Relaxed surfaces of MnCr2Se4 (C2/m)

Miller indices refer to the conventional cell with roughly a = 13.8 Å, b = 3.7 Å, c = 6.4 Å, beta = 117.7°. A slab's termination, or an adsorbate's site, needn't be the most stable one. Unless it was free, the lattice is the bulk crystal's, which may come from another functional.

A (20-1) slab (8 Cr, 4 Mn and 16 Se atoms), relaxed in r2SCAN+rVV10:
28
Lattice="3.6784 0 0 0 13.6268 0 0 0 23.2003" pbc="T T F"
Se 0 2.813 7.119
Se 1.839 9.626 7.119
Cr 1.839 1.163 7.7
Se 1.839 6.273 7.659
Cr 0 7.976 7.7
Se 0 13.087 7.659
Mn 1.839 3.878 8.727
Mn 0 10.691 8.727
Se 1.839 1.561 10.085
Se 0 8.374 10.085
Cr 1.839 6.653 10.182
Cr 0 13.467 10.182
Se 0 4.877 10.489
Se 1.839 11.691 10.489
Se 1.839 6.75 12.712
Se 0 13.563 12.712
Cr 0 4.974 13.018
Cr 1.839 11.787 13.018
Se 1.839 3.252 13.115
Se 0 10.066 13.115
Mn 1.839 0.936 14.473
Mn 0 7.749 14.473
Cr 1.839 3.65 15.5
Se 0 5.353 15.541
Cr 0 10.464 15.5
Se 1.839 12.167 15.541
Se 0 2.001 16.081
Se 1.839 8.814 16.081

A (40-1) slab (16 Cr, 8 Mn and 32 Se atoms), relaxed in r2SCAN+rVV10:
56
Lattice="7.3569 0 0 -1.8392 11.2253 0 0 0 27.7806" pbc="T T F"
Se 0 2.702 7.294
Se 3.678 2.667 7.331
Mn 0 0.253 7.546
Cr 1.884 4.138 8.2
Cr 5.473 4.136 8.201
Se -0.001 5.841 8.516
Se 3.679 5.867 8.546
Se 1.88 0.017 9.091
Se 5.477 0.017 9.091
Cr 3.678 1.742 9.65
Cr 0.001 1.734 9.765
Se 1.852 3.274 10.467
Se 5.505 3.271 10.467
Mn 1.82 5.932 10.466
Mn 5.537 5.924 10.469
Se 1.838 8.533 10.663
Se 5.519 8.529 10.654
Cr -0.01 10.074 11.363
Cr 3.689 10.074 11.363
Se 3.679 0.572 11.925
Se 0 0.576 11.976
Se 0 5.946 12.468
Se 3.679 5.949 12.463
Cr 1.841 7.656 13.039
Cr 5.516 7.659 13.035
Se 0.001 9.223 13.732
Se 3.677 9.223 13.732
Mn 1.874 0.611 13.891
Mn 5.483 0.613 13.89
Se 1.84 3.226 14.048
Se 5.517 3.227 14.048
Cr 0.001 4.79 14.745
Cr 3.677 4.793 14.742
Se 1.839 6.501 15.318
Se 5.518 6.504 15.313
Se 0 0.649 15.805
Se 3.678 0.652 15.855
Cr 1.829 2.376 16.418
Cr 5.528 2.375 16.417
Se -0.001 3.921 17.127
Se 3.679 3.917 17.117
Mn -0.019 6.526 17.312
Mn 3.698 6.517 17.315
Se 0.012 9.178 17.313
Se 3.666 9.176 17.314
Cr 5.517 10.716 18.016
Cr 1.84 10.708 18.13
Se 1.88 1.207 18.689
Se 5.477 1.207 18.689
Se 1.838 6.582 19.235
Se 5.519 6.608 19.265
Cr 0.044 8.313 19.58
Cr 3.634 8.311 19.581
Mn 0 0.972 20.234
Se 5.517 9.747 20.487
Se 1.84 9.783 20.45

A (40-1) slab (8 Cr, 4 Mn and 16 Se atoms), relaxed in r2SCAN+rVV10:
28
Lattice="3.6784 0 0 -1.8392 11.2253 0 0 0 27.2536" pbc="T T F"
Se 0 0.806 7.176
Se 0 4.119 7.82
Cr 1.839 2.395 7.854
Se 0 9.052 8.658
Mn 0 6.372 8.777
Cr 1.839 10.701 9.323
Se 1.839 1.182 9.99
Se 1.839 6.556 10.565
Cr 0 8.308 11.083
Se 1.839 9.847 11.751
Mn 0 1.222 11.926
Se 0 3.84 12.072
Cr 1.839 5.377 12.82
Se 0 7.116 13.375
Se 1.839 1.251 13.878
Cr 0 2.99 14.431
Se 1.839 4.527 15.178
Mn 1.839 7.146 15.327
Se 1.839 9.746 15.5
Cr 1.839 0.059 16.169
Se 0 1.814 16.689
Se 0 7.185 17.263
Cr 1.839 8.895 17.93
Mn 1.839 1.995 18.479
Se 0 10.542 18.595
Se 1.839 4.249 19.426
Cr 0 5.974 19.396
Se 1.839 7.56 20.075

A (001) slab (4 Cr, 2 Mn and 8 Se atoms), relaxed in r2SCAN+rVV10:
14
Lattice="3.6784 0 0 -1.8392 6.778 0 0 0 25.8813" pbc="T T F"
Se 1.839 3.203 6.988
Cr 0 2.902 8.498
Se 0 5.028 9.926
Se 1.839 1.992 10.202
Mn 0 0.178 10.377
Cr 1.839 4.169 11.571
Se 1.839 6.358 12.852
Se 0 3.297 13.029
Cr 0 5.485 14.31
Mn 0 2.698 15.504
Se 1.839 0.884 15.68
Se 1.839 4.626 15.955
Cr 1.839 6.753 17.383
Se 0 6.451 18.894

A (20-1) slab (12 Cr, 6 Mn and 24 Se atoms), relaxed in r2SCAN+rVV10 with the first 14 atoms held:
42
Lattice="3.6784 0 0 0 13.6268 0 0 0 28.761" pbc="T T F"
Se 1.839 6.758 12.701
Se 0 13.572 12.701
Cr 0 4.975 13.055
Cr 1.839 11.789 13.055
Se 1.839 3.28 13.223
Se 0 10.094 13.223
Mn 1.839 0.938 14.38
Mn 0 7.751 14.38
Se 0 5.409 15.538
Se 1.839 12.222 15.538
Cr 1.839 3.714 15.706
Cr 0 10.527 15.706
Se 0 1.931 16.06
Se 1.839 8.744 16.06
Se 0 2.811 7.127
Se 1.839 9.624 7.127
Cr 1.839 1.161 7.705
Se 1.839 6.27 7.658
Cr 0 7.975 7.705
Se 0 13.083 7.658
Mn 1.839 3.876 8.74
Mn 0 10.689 8.74
Se 1.839 1.559 10.089
Se 0 8.373 10.089
Cr 1.839 6.648 10.172
Cr 0 13.462 10.172
Se 0 4.873 10.499
Se 1.839 11.686 10.499
Se 1.839 3.816 18.262
Se 0 10.629 18.262
Cr 0 2.041 18.589
Cr 1.839 8.854 18.589
Se 1.839 0.316 18.672
Se 0 7.13 18.672
Mn 0 4.814 20.021
Mn 1.839 11.627 20.021
Cr 1.839 0.714 21.056
Se 0 2.419 21.103
Cr 0 7.528 21.056
Se 1.839 9.233 21.103
Se 1.839 5.878 21.634
Se 0 12.692 21.634
